Relaxed structures from a DFT study of Ta(NMe2)5 adsorbed on bare C54-TiSi2(001)

They can include metastable forms and reference structures, such as a clean host or a free molecule. Learned potentials proposed many of the starting structures, and made any amorphous part.

A slab (64 Si and 32 Ti atoms), relaxed in vdW-DF2 with the first 48 atoms held:
96
Lattice="12.8861 0 0 -1.8106 12.8293 0 0 0 30.81" pbc="T T F"
Si 5.096 0.261 5.135
Ti 2.303 0.802 5.135
Si 12.396 1.342 5.135
Si 9.702 1.865 5.135
Ti 6.909 2.405 5.135
Si 4.116 2.946 5.135
Si 1.421 3.468 5.135
Ti 11.515 4.009 5.135
Si 8.722 4.55 5.135
Si 6.028 5.072 5.135
Ti 3.235 5.613 5.135
Si 0.442 6.154 5.135
Si 10.634 6.676 5.135
Ti 7.841 7.217 5.135
Si 5.048 7.757 5.135
Si 2.354 8.28 5.135
Ti -0.44 8.82 5.135
Si 9.654 9.361 5.135
Si 6.959 9.883 5.135
Ti 4.166 10.424 5.135
Si 1.373 10.964 5.135
Si -1.321 11.486 5.135
Ti 8.773 12.027 5.135
Si 5.979 12.568 5.135
Ti 0 0 7.319
Si 10.093 0.541 7.319
Si 7.399 1.063 7.319
Ti 4.606 1.604 7.319
Si 1.813 2.144 7.319
Si 12.005 2.666 7.319
Ti 9.212 3.207 7.319
Si 6.419 3.749 7.319
Si 3.725 4.27 7.319
Ti 0.931 4.811 7.319
Si 11.025 5.352 7.319
Si 8.331 5.873 7.319
Ti 5.538 6.415 7.319
Si 2.745 6.956 7.319
Si 0.05 7.478 7.319
Ti 10.144 8.019 7.319
Si 7.35 8.559 7.319
Si 4.656 9.081 7.319
Ti 1.864 9.622 7.319
Si -0.929 10.163 7.319
Si 9.262 10.685 7.319
Ti 6.469 11.226 7.319
Si 3.677 11.766 7.319
Si 0.982 12.288 7.319
Si 5.559 2.63 9.418
Si 3.665 0.564 9.477
Ti 11.048 1.582 9.522
Si 8.227 2.24 9.5
Si 0.037 3.753 9.485
Si 10.216 4.22 9.521
Si 4.725 5.216 9.452
Si 1.796 5.884 9.464
Ti -0.888 6.413 9.54
Si 0.926 8.588 9.476
Si 11.106 9.011 9.505
Si 2.835 10.607 9.491
Si 10.217 11.732 9.483
Si 7.279 12.34 9.474
Si 0.903 1.063 9.577
Ti 2.771 3.226 9.597
Ti 7.364 4.86 9.561
Si 9.141 6.996 9.55
Si 6.521 7.438 9.569
Ti 3.752 7.979 9.554
Ti 8.302 9.65 9.62
Si 5.537 10.23 9.564
Ti 0.007 11.243 9.558
Ti 4.61 12.819 9.555
Si 3.324 5.593 11.417
Si 8.772 12.2 11.381
Ti 8.517 0.919 11.587
Ti 0.449 2.57 11.642
Ti 5.308 3.706 11.629
Ti 9.815 5.598 11.617
Ti 1.373 7.225 11.582
Si 0.637 9.72 11.648
Ti 10.704 10.385 11.631
Ti 2.201 11.943 11.554
Si 3.134 1.516 11.655
Si 10.524 2.985 11.668
Si 8.124 3.527 11.737
Si 5.836 6.259 11.744
Ti 6.046 8.885 11.668
Si 3.169 9.442 11.653
Si 11.527 7.894 11.775
Si 8.962 8.052 11.811
Si -0.798 12.819 11.788
Si 4.941 11.288 11.881
Si 5.994 0.632 12.221
Si -0.583 5.715 12.229
Si 8.181 10.116 12.528
Si 2.725 3.6 12.639
